Relaxed surfaces of MgZn3Se4 (Pmn21)

Miller indices refer to the conventional cell with roughly a = 8.1 Å, b = 7.0 Å, c = 6.6 Å. A slab's termination, or an adsorbate's site, needn't be the most stable one. Unless it was free, the lattice is the bulk crystal's, which may come from another functional.

A (110) slab (4 Mg, 16 Se and 12 Zn atoms), relaxed in r2SCAN+rVV10:
32
Lattice="6.6155 0 0 0 10.68 0 0 0 24.1441" pbc="T T F"
Se 4.143 9.904 7.027
Se 0.853 7.556 7.502
Zn 6.352 9.613 7.778
Zn 3.078 8.091 8.094
Se 4.174 3.236 8.298
Mg 3.446 0.864 8.847
Se 0.836 0.715 9.016
Zn 6.331 2.838 9.082
Mg 0.079 6.851 9.81
Se 4.11 6.855 9.902
Zn 3.41 4.475 10.211
Se 0.934 4.483 10.321
Se 4.229 10.675 11.179
Zn 0.078 10.663 11.275
Zn 3.379 8.415 11.643
Se 0.916 8.407 11.708
Se 4.224 3.793 12.436
Zn 0.071 3.786 12.501
Zn 3.386 1.538 12.869
Se 0.921 1.525 12.965
Se 4.241 7.718 13.823
Zn 0.102 7.725 13.933
Se 0.803 5.346 14.242
Mg 3.387 5.35 14.334
Se 4.143 0.805 15.128
Zn 3.023 9.363 15.062
Mg 0.138 0.656 15.297
Se 0.867 8.965 15.846
Zn 6.386 4.11 16.05
Zn 3.044 2.587 16.367
Se 4.161 4.644 16.642
Se 0.836 2.296 17.117

A (113) slab (12 Mg, 48 Se and 36 Zn atoms), relaxed in r2SCAN+rVV10 with the first 36 atoms held:
96
Lattice="10.68 0 0 3.041 17.179 0 0 0 27.1923" pbc="T T F"
Zn 9.136 6.905 11.401
Mg 12.966 15.101 11.565
Se 3.862 17.109 11.651
Zn 5.358 5.712 11.892
Se 4.635 8.04 11.857
Zn 9.148 13.886 12.072
Se 10.607 15.843 12.185
Zn 1.519 4.458 12.422
Se 11.38 6.769 12.382
Zn 5.31 12.628 12.59
Se 6.84 14.549 12.601
Se 7.602 5.67 12.846
Mg 8.382 3.244 12.929
Zn 12.212 11.439 13.093
Se 3.066 13.335 13.231
Se 3.828 4.368 13.265
Zn 4.562 2.028 13.436
Mg 8.392 10.224 13.6
Se 9.968 12.232 13.686
Zn 0.784 0.834 13.927
Se 10.741 3.163 13.892
Zn 4.575 9.009 14.107
Se 6.033 10.965 14.22
Se 6.806 1.892 14.417
Zn 10.667 16.76 14.457
Zn 11.416 7.751 14.625
Se 2.267 9.672 14.636
Se 3.028 0.793 14.881
Mg 6.849 15.546 14.964
Zn 7.638 6.562 15.128
Se 9.172 8.458 15.266
Se 12.975 16.67 15.3
Zn 3.029 14.33 15.471
Mg 3.819 5.347 15.636
Se 5.395 7.355 15.721
Se 9.208 15.465 15.927
Se 4.088 1.884 6.924
Se 10.115 9.833 7.398
Zn 7.657 17.014 7.83
Mg 8.397 8.277 8.039
Se 5.915 8.619 7.982
Se 10.028 16.585 8.177
Se 2.282 7.266 8.39
Zn 4.597 6.781 8.593
Se 5.885 15.587 8.654
Zn 10.701 14.473 8.968
Zn 11.573 5.542 9.083
Se 9.205 5.991 9.062
Se 13.057 14.243 9.144
Mg 3.898 2.619 9.21
Mg 6.786 13.431 9.389
Zn 7.676 4.274 9.576
Se 5.364 4.757 9.635
Zn 9.953 10.495 9.597
Zn 2.915 12.119 9.931
Se 9.18 12.861 9.862
Se 1.578 3.52 10.128
Zn 6.094 9.282 10.299
Se 5.256 11.638 10.343
Zn 6.732 0.162 10.418
Zn 10.653 1.838 10.54
Se 8.321 2.21 10.558
Mg 2.291 8.128 10.803
Se 12.109 10.519 10.855
Zn 6.155 16.322 10.915
Se 4.599 1.07 11.185
Se 8.405 9.24 11.196
Zn 9.693 13.021 15.985
Zn 10.624 4.147 16.079
Se 1.434 6.088 16.301
Se 5.263 14.182 16.441
Zn 6.129 11.766 16.585
Zn 6.702 2.809 16.729
Se 8.333 4.751 16.666
Se 12.121 12.942 16.775
Mg 2.36 10.48 17.065
Zn 3.295 1.775 17.151
Se 4.593 3.746 17.433
Se 8.342 11.879 17.544
Se 0.822 2.34 17.58
Zn 9.128 9.575 17.583
Mg 9.72 0.426 17.711
Zn 5.765 8.705 17.696
Zn 8.92 16.924 17.813
Se 4.614 10.7 18.138
Zn 11.565 7.243 18.349
Zn 5.206 15.729 18.252
Zn 12.89 14.289 18.412
Se 7.512 1.309 18.478
Mg 8.506 6.157 18.746
Se 11.336 9.513 18.666
Se 3.795 0.107 18.886
Zn 11.173 3.98 19.087
Se 7.587 8.382 19.137
Se 3.15 16.007 19.516
Se 10.65 5.877 20.168

A (100) slab (4 Mg, 16 Se and 12 Zn atoms), relaxed in r2SCAN+rVV10 with the first 16 atoms held:
32
Lattice="6.6155 0 0 0 6.989 0 0 0 28.5093" pbc="T T F"
Se 4.167 2.36 11.198
Zn 3.309 4.647 11.248
Zn 0.001 2.342 11.262
Se 0.859 4.629 11.312
Se 0.745 1.14 13.274
Mg 3.309 1.153 13.274
Se 4.162 5.735 13.274
Zn 6.61 5.79 13.274
Se 0.859 4.629 15.236
Zn 0.001 2.342 15.286
Se 4.167 2.36 15.35
Zn 3.309 4.647 15.3
Zn 3.302 1.199 17.312
Se 0.854 1.254 17.312
Mg 0.001 5.836 17.312
Se 4.053 5.849 17.312
Se 0.817 4.707 7.005
Se 4.12 2.261 7.111
Zn 6.362 2.729 7.71
Zn 3.028 4.277 7.719
Se 0.867 1.247 9.25
Zn 3.345 1.235 9.162
Mg 0.04 5.811 9.16
Se 4.067 5.85 9.244
Se 4.157 2.361 19.282
Zn 0.015 2.313 19.393
Se 0.855 4.635 19.406
Zn 3.338 4.68 19.383
Mg 3.04 0.801 20.936
Zn 6.325 6.165 20.878
Se 0.649 1.258 21.485
Se 4.114 5.606 21.482

A (010) slab (4 Mg, 16 Se and 12 Zn atoms), relaxed in r2SCAN+rVV10:
32
Lattice="6.6155 0 0 0 8.0756 0 0 0 26.0296" pbc="T T F"
Se 0.78 1.964 6.968
Se 0.78 6.111 6.968
Zn 2.958 1.998 7.756
Zn 2.958 6.077 7.756
Zn 0.127 0 8.213
Se 4.203 0 8.276
Mg 0.098 4.038 8.256
Se 4.1 4.038 8.402
Se 0.808 0 10.614
Mg 3.379 0 10.727
Se 0.909 4.038 10.725
Zn 3.358 4.038 10.773
Zn 0.083 2.01 11.824
Zn 0.083 6.066 11.824
Se 4.244 2.078 11.91
Se 4.244 5.997 11.91
Se 0.936 1.959 14.119
Se 0.936 6.116 14.119
Zn 3.391 2.028 14.206
Zn 3.391 6.048 14.206
Zn 0.05 0 15.257
Se 4.217 0 15.305
Mg 0.071 4.038 15.302
Se 4.116 4.038 15.416
Se 0.793 0 17.627
Mg 3.406 0 17.773
Se 0.896 4.038 17.753
Zn 3.435 4.038 17.817
Zn 6.266 2.039 18.274
Zn 6.266 6.036 18.274
Se 4.087 2.073 19.061
Se 4.087 6.002 19.061

A (120) slab (8 Mg, 32 Se and 24 Zn atoms), relaxed in r2SCAN+rVV10:
64
Lattice="6.6155 0 0 0 17.5985 0 0 0 28.319" pbc="T T F"
Se 0.816 4.607 7.049
Se 4.118 6.982 7.328
Zn 3.02 4.952 7.795
Zn 6.331 6.482 7.942
Se 0.815 0.754 8.614
Mg 0.117 3.143 9.011
Se 4.12 3.246 9.141
Zn 2.988 1.122 9.333
Mg 3.431 8.016 9.55
Se 0.82 7.845 9.626
Se 4.155 10.443 9.715
Se 0.821 14.771 10.161
Zn 6.318 9.849 10.344
Zn 0.153 17.065 10.545
Se 4.231 17.096 10.601
Zn 3.01 15.039 10.898
Se 0.923 4.176 11.266
Zn 3.381 4.23 11.3
Zn 0.075 6.451 11.545
Se 4.23 6.503 11.522
Zn 3.382 11.046 11.909
Se 0.908 11.077 12.006
Mg 0.059 13.511 12.203
Se 4.096 13.418 12.307
Se 0.821 0.42 12.76
Mg 3.395 0.482 12.842
Zn 0.097 2.746 13.074
Se 4.256 2.867 13.119
Zn 3.402 7.417 13.636
Se 0.937 7.47 13.586
Se 4.209 9.725 13.824
Zn 0.049 9.746 13.865
Zn 3.357 14.333 14.454
Se 0.902 14.354 14.495
Se 4.245 16.609 14.733
Zn 0.095 16.663 14.683
Se 0.948 3.615 15.2
Zn 3.404 3.736 15.245
Mg 0.087 5.999 15.477
Se 4.129 6.062 15.559
Se 0.788 10.662 16.012
Mg 3.366 10.569 16.116
Se 4.216 13.003 16.313
Zn 0.074 13.033 16.41
Zn 3.382 0.03 16.774
Se 0.922 17.577 16.797
Zn 0.074 2.251 17.019
Se 4.231 2.306 17.053
Zn 6.318 9.041 17.421
Se 0.924 6.983 17.718
Zn 3.461 7.015 17.774
Zn 3.01 14.231 17.975
Se 4.129 9.308 18.158
Se 0.847 13.637 18.604
Se 4.128 16.235 18.693
Mg 0.123 16.064 18.769
Zn 6.296 5.359 18.986
Se 0.812 3.236 19.178
Mg 3.424 3.338 19.308
Se 4.123 5.727 19.705
Zn 3.023 -0.001 20.377
Zn 6.328 1.529 20.524
Se 0.81 17.098 20.991
Se 4.124 1.874 21.27

A (102) slab (8 Mg, 32 Se and 24 Zn atoms), relaxed in r2SCAN+rVV10 with the first 24 atoms held:
64
Lattice="6.989 0 0 0 17.4535 0 0 0 25.9256" pbc="T T F"
Zn 5.79 0.002 11.057
Se 2.36 6.48 11.07
Mg 1.153 8.726 11.063
Se 4.629 15.313 11.113
Zn 2.342 1.862 11.825
Zn 4.647 10.601 11.831
Se 1.14 17.171 11.751
Se 5.735 8.403 11.852
Se 4.629 1.49 12.6
Mg 5.836 3.736 12.594
Se 2.36 10.322 12.644
Zn 1.199 12.465 12.588
Se 5.849 12.181 13.282
Se 1.254 3.413 13.383
Zn 2.342 5.611 13.361
Zn 4.647 14.325 13.356
Zn 5.79 7.475 14.118
Se 2.36 13.953 14.131
Mg 1.153 16.199 14.124
Se 4.629 5.332 14.174
Se 1.14 7.191 14.812
Zn 4.647 0.621 14.892
Zn 2.342 9.335 14.886
Se 5.735 15.876 14.913
Se 5.97 14.666 6.993
Se 1.102 5.873 7.093
Zn 4.577 16.307 7.697
Zn 2.369 7.649 7.759
Se 4.735 7.629 7.897
Se 2.235 16.23 7.86
Mg 1.233 0.87 8.63
Zn 5.685 9.63 8.582
Se 1.13 9.677 8.626
Se 5.698 0.906 8.736
Zn 1.189 5.169 9.298
Zn 2.281 11.627 9.333
Mg 5.851 13.872 9.29
Zn 4.672 2.941 9.376
Se 2.311 2.919 9.602
Se 4.651 11.541 9.551
Zn 4.62 6.867 10.204
Zn 2.395 15.619 10.179
Se 5.896 4.752 10.271
Se 1.192 13.444 10.365
Zn 1.276 2.534 15.659
Se 4.64 9.005 15.694
Se 2.358 0.305 15.791
Mg 5.621 11.447 15.756
Se 5.896 2.201 16.308
Se 1.17 10.989 16.32
Zn 4.726 4.363 16.415
Zn 2.362 13.268 16.529
Mg 1.182 6.024 17.207
Zn 5.642 15.089 17.28
Se 2.503 3.745 17.375
Se 4.524 12.903 17.468
Zn 4.452 7.505 17.57
Mg 3.922 1.463 17.721
Zn 1.722 9.429 17.861
Zn 2.512 16.122 17.866
Se 5.831 5.707 18.115
Se 0.909 14.487 18.062
Se 2.455 7.585 18.919
Se 4.519 16.736 18.855

A (113) slab (12 Mg, 48 Se and 36 Zn atoms), relaxed in r2SCAN+rVV10 with the first 36 atoms held:
96
Lattice="10.68 0 0 3.041 17.179 0 0 0 26.4967" pbc="T T F"
Zn 6.106 16.317 11.057
Se 4.599 1.033 11.196
Se 8.401 9.246 11.23
Zn 9.136 6.905 11.401
Mg 12.966 15.101 11.565
Se 3.862 17.109 11.651
Zn 5.358 5.712 11.892
Se 4.635 8.04 11.857
Zn 9.148 13.886 12.072
Se 10.607 15.843 12.185
Zn 1.519 4.458 12.422
Se 11.38 6.769 12.382
Zn 5.31 12.628 12.59
Se 6.84 14.549 12.601
Se 7.602 5.67 12.846
Mg 8.382 3.244 12.929
Zn 12.212 11.439 13.093
Se 3.066 13.335 13.231
Se 3.828 4.368 13.265
Zn 4.562 2.028 13.436
Mg 8.392 10.224 13.6
Se 9.968 12.232 13.686
Zn 0.784 0.834 13.927
Se 10.741 3.163 13.892
Zn 4.575 9.009 14.107
Se 6.033 10.965 14.22
Se 6.806 1.892 14.417
Zn 10.667 16.76 14.457
Zn 11.416 7.751 14.625
Se 2.267 9.672 14.636
Se 3.028 0.793 14.881
Mg 6.849 15.546 14.964
Zn 7.638 6.562 15.128
Se 9.172 8.458 15.266
Se 12.975 16.67 15.3
Zn 3.029 14.33 15.471
Se 3.979 1.986 6.954
Se 10.04 9.827 7.377
Se 10.523 0.789 7.598
Zn 4.696 0.012 7.791
Mg 8.404 8.159 7.98
Se 5.921 8.558 7.983
Se 10.034 16.678 8.166
Zn 3.792 16.04 8.324
Se 2.261 7.224 8.389
Zn 4.571 6.724 8.585
Se 6.101 15.506 8.701
Zn 10.595 14.567 8.929
Zn 11.606 5.444 9.1
Se 9.211 5.943 9.089
Se 12.997 14.151 9.121
Mg 3.778 2.657 9.287
Mg 6.854 13.281 9.447
Zn 7.676 4.197 9.597
Se 5.362 4.731 9.65
Zn 9.941 10.413 9.594
Zn 10.664 1.491 9.812
Zn 2.971 12.024 9.933
Se 9.26 12.839 9.864
Se 1.485 3.449 10.211
Zn 6.128 9.189 10.288
Zn 6.809 0.299 10.447
Se 5.276 11.575 10.357
Se 8.396 2.203 10.621
Mg 2.285 8.083 10.793
Se 12.109 10.499 10.849
Mg 3.948 5.246 15.654
Se 5.39 7.391 15.813
Se 9.209 15.407 15.91
Zn 9.655 12.967 16.021
Se 1.496 5.959 16.134
Zn 10.707 3.9 16.21
Se 5.264 14.192 16.443
Se 8.427 4.763 16.609
Zn 6.08 11.8 16.587
Zn 6.891 2.799 16.697
Se 12.086 12.974 16.8
Mg 2.246 10.524 17.095
Zn 3.026 1.784 17.23
Se 4.793 3.822 17.542
Zn 8.947 9.384 17.608
Se 8.295 11.75 17.556
Mg 9.962 0.617 17.698
Zn 11.655 7.479 17.728
Zn 8.986 16.947 17.752
Zn 5.721 8.842 17.864
Se 0.885 2.582 17.965
Mg 6.575 5.78 17.968
Se 4.516 10.789 18.156
Zn 5.256 15.767 18.265
Se 7.622 1.265 18.418
Zn 12.882 14.386 18.386
Se 11.203 9.419 18.733
Se 3.875 0.141 18.843
Se 7.481 7.91 19.06
Se 3.212 16.044 19.508
